Relaxed structures: Li3LaAt6

One point defect at a time was put into Li3LaAt6: Li vacancy (site 1 of 3); Li vacancy (site 2 of 3); La-on-Li antisite (site 2 of 3). The perfect cell has 30 atoms. Its lattice was held, and the atoms relaxed.

Li3LaAt6 (C2), relaxed in r2SCAN:
{"group": "C2", "cell": {"a": 7.801, "b": 13.609, "c": 7.793, "beta": 109.24}, "sites": [["At", "4c", 0.2366, 0.164, 0.2497], ["At", "4c", 0.2435, 0.3438, 0.757], ["At", "4c", 0.2464, 0.498, 0.2583], ["La", "2a", 0, 0.6706, 0], ["Li", "2a", 0, 0.0008, 0], ["Li", "2a", 0, 0.3478, 0], ["Li", "2b", 0, 0.5172, 0.5]]}

Li3LaAt6 (C2), relaxed in PBEsol:
{"group": "C2", "cell": {"a": 7.605, "b": 13.252, "c": 7.603, "beta": 109.27}, "sites": [["At", "4c", 0.2334, 0.1659, 0.2536], ["At", "4c", 0.2414, 0.3446, 0.7507], ["At", "4c", 0.248, 0.9959, 0.739], ["La", "2a", 0, 0.6701, 0], ["Li", "2a", 0, 0.0013, 0], ["Li", "2a", 0, 0.3463, 0], ["Li", "2b", 0, 0.5173, 0.5]]}

A neutral Li vacancy (site 1 of 3) in Li3LaAt6 (C2), 30-atom cell, relaxed in r2SCAN:
{"group": "C2", "cell": {"a": 14.955, "b": 13.609, "c": 12.715, "beta": 115.09}, "sites": [["At", "4c", 0.0015, 0.6556, 0.7575], ["At", "4c", 0.002, 0.0049, 0.7378], ["At", "4c", 0.004, 0.3363, 0.2589], ["At", "4c", 0.1653, 0.5015, 0.5885], ["At", "4c", 0.1666, 0.8304, 0.0756], ["At", "4c", 0.1674, 0.5012, 0.0792], ["At", "4c", 0.1699, 0.1577, 0.0914], ["At", "4c", 0.1699, 0.1582, 0.5783], ["At", "4c", 0.1726, 0.8347, 0.5921], ["La", "2a", 0, 0.3252, 0], ["La", "4c", 0.1625, 0.8322, 0.3292], ["Li", "2a", 0, 0.6571, 0], ["Li", "2b", 0, 0.9827, 0.5], ["Li", "4c", 0.1669, 0.1531, 0.3329], ["Li", "4c", 0.1675, 0.4987, 0.3345], ["Li", "4c", 0.1701, 0.4817, 0.8354]]}

A neutral Li vacancy (site 1 of 3) in Li3LaAt6 (C2), 30-atom cell, relaxed in PBEsol:
{"group": "C2", "cell": {"a": 14.587, "b": 13.252, "c": 12.402, "beta": 115.15}, "sites": [["At", "4c", 0.0039, 0.3345, 0.2624], ["At", "4c", 0.0042, 0.6545, 0.7567], ["At", "4c", 0.0056, 0.0072, 0.7426], ["At", "4c", 0.1623, 0.5037, 0.5857], ["At", "4c", 0.1662, 0.8292, 0.0708], ["At", "4c", 0.1672, 0.1579, 0.5784], ["At", "4c", 0.1699, 0.5028, 0.0822], ["At", "4c", 0.1717, 0.8331, 0.5942], ["At", "4c", 0.172, 0.1554, 0.0899], ["La", "2a", 0, 0.325, 0], ["La", "4c", 0.1619, 0.8333, 0.3278], ["Li", "2a", 0, 0.6576, 0], ["Li", "2b", 0, 0.9835, 0.5], ["Li", "4c", 0.1666, 0.1543, 0.3322], ["Li", "4c", 0.1674, 0.4983, 0.3345], ["Li", "4c", 0.1696, 0.4816, 0.8354]]}

A neutral Li vacancy (site 2 of 3) in Li3LaAt6 (C2), 30-atom cell, spin-polarized, relaxed in r2SCAN:
{"group": "C2", "cell": {"a": 14.955, "b": 13.609, "c": 12.715, "beta": 115.09}, "sites": [["At", "4c", 0.0007, 0.3202, 0.2489], ["At", "4c", 0.0024, 0.6688, 0.7457], ["At", "4c", 0.0053, 0.0014, 0.2595], ["At", "4c", 0.1654, 0.5069, 0.0739], ["At", "4c", 0.1662, 0.8227, 0.5772], ["At", "4c", 0.1667, 0.1679, 0.5878], ["At", "4c", 0.1671, 0.8241, 0.0911], ["At", "4c", 0.1681, 0.1686, 0.0778], ["At", "4c", 0.1707, 0.5025, 0.5901], ["La", "2a", 0, 0.9975, 0], ["La", "4c", 0.1644, 0.4937, 0.3283], ["Li", "2a", 0, 0.664, 0], ["Li", "2b", 0, 0.649, 0.5], ["Li", "4c", 0.1658, 0.1666, 0.3317], ["Li", "4c", 0.1659, 0.1498, 0.8328], ["Li", "4c", 0.1669, 0.8195, 0.3342]]}

A neutral Li vacancy (site 2 of 3) in Li3LaAt6 (C2), 30-atom cell, spin-polarized, relaxed in PBEsol:
{"group": "C2", "cell": {"a": 14.587, "b": 13.252, "c": 12.402, "beta": 115.15}, "sites": [["At", "4c", 0.0032, 0.3193, 0.7502], ["At", "4c", 0.0049, 0.9994, 0.2631], ["At", "4c", 0.0056, 0.6713, 0.7486], ["At", "4c", 0.1634, 0.8223, 0.5776], ["At", "4c", 0.1645, 0.169, 0.5852], ["At", "4c", 0.1649, 0.5036, 0.0705], ["At", "4c", 0.1692, 0.8233, 0.0901], ["At", "4c", 0.1705, 0.1724, 0.0801], ["At", "4c", 0.1709, 0.5008, 0.5939], ["La", "2a", 0, 0.0001, 0], ["La", "4c", 0.163, 0.4936, 0.3278], ["Li", "2a", 0, 0.6632, 0], ["Li", "2b", 0, 0.649, 0.5], ["Li", "4c", 0.1656, 0.1663, 0.3308], ["Li", "4c", 0.1664, 0.1494, 0.8333], ["Li", "4c", 0.1669, 0.8209, 0.334]]}

A neutral La-on-Li antisite (site 2 of 3) in Li3LaAt6 (C2), 30-atom cell, spin-polarized, relaxed in r2SCAN:
30
Lattice="1.3034 -6.8046 7.363 1.3034 6.8046 7.363 -10.3986 0 7.3172" pbc="T T T"
At -3.747 -2.004 5.409
At 0.099 0.015 5.48
At -3.786 2.199 5.482
La -2.66 -4.447 7.337
La -6.498 -1.906 7.332
Li -2.419 0.14 7.317
La -6.498 1.978 7.332
Li 1.125 -6.665 7.394
At -1.207 -2.117 9.109
At -9.21 2.199 9.183
At -1.346 2.249 9.209
At -9.249 -2.004 9.256
At -5.027 0.016 9.554
Li -3.887 -6.59 11.013
Li -7.805 0.214 11.015
Li 0.005 0.233 11.037
At -2.55 -0.038 12.832
At -6.334 2.246 12.824
At -6.569 -2.237 12.942
At 1.356 2.249 12.865
At 1.216 -2.117 12.965
Li -9.025 -2.065 14.668
Li -1.364 -2.065 14.723
Li -5.195 -0.304 14.696
La -9.033 2.357 14.691
At -3.82 -2.236 16.449
At -7.839 -0.038 16.559
At -0.09 0.015 16.594
At -4.055 2.246 16.567
At -5.362 0.016 19.837

A neutral La-on-Li antisite (site 2 of 3) in Li3LaAt6 (C2), 30-atom cell, spin-polarized, relaxed in PBEsol:
30
Lattice="1.2681 -6.6259 7.1822 1.2681 6.6259 7.1822 -10.1395 0 7.1415" pbc="T T T"
At -2.568 -0.009 1.852
At -3.664 -1.97 5.229
At 0.034 -0.009 5.317
At -3.674 2.179 5.318
At 0.061 -4.375 5.36
Li 1.155 -6.494 7.174
La -2.612 -4.331 7.206
La -6.337 -1.968 7.155
Li -2.422 0.132 7.176
La -6.337 2.025 7.155
At -1.183 -2.03 8.95
At -1.327 2.251 8.991
At -9.01 -1.97 9.082
At -4.857 0.012 9.259
Li -7.623 0.149 10.741
Li -3.782 -6.477 10.752
Li 0.001 0.238 10.767
At -6.119 2.134 12.442
At -2.51 -0.057 12.514
At -6.401 -2.137 12.569
At 1.184 -2.03 12.583
Li -8.849 -2.057 14.292
Li -5.069 -0.176 14.337
La -8.793 2.295 14.287
Li -1.289 -2.057 14.382
At -3.737 -2.137 16.106
At -7.732 -4.447 16.175
At -7.628 -0.057 16.161
At -4.019 2.134 16.233
At -5.28 0.012 19.415
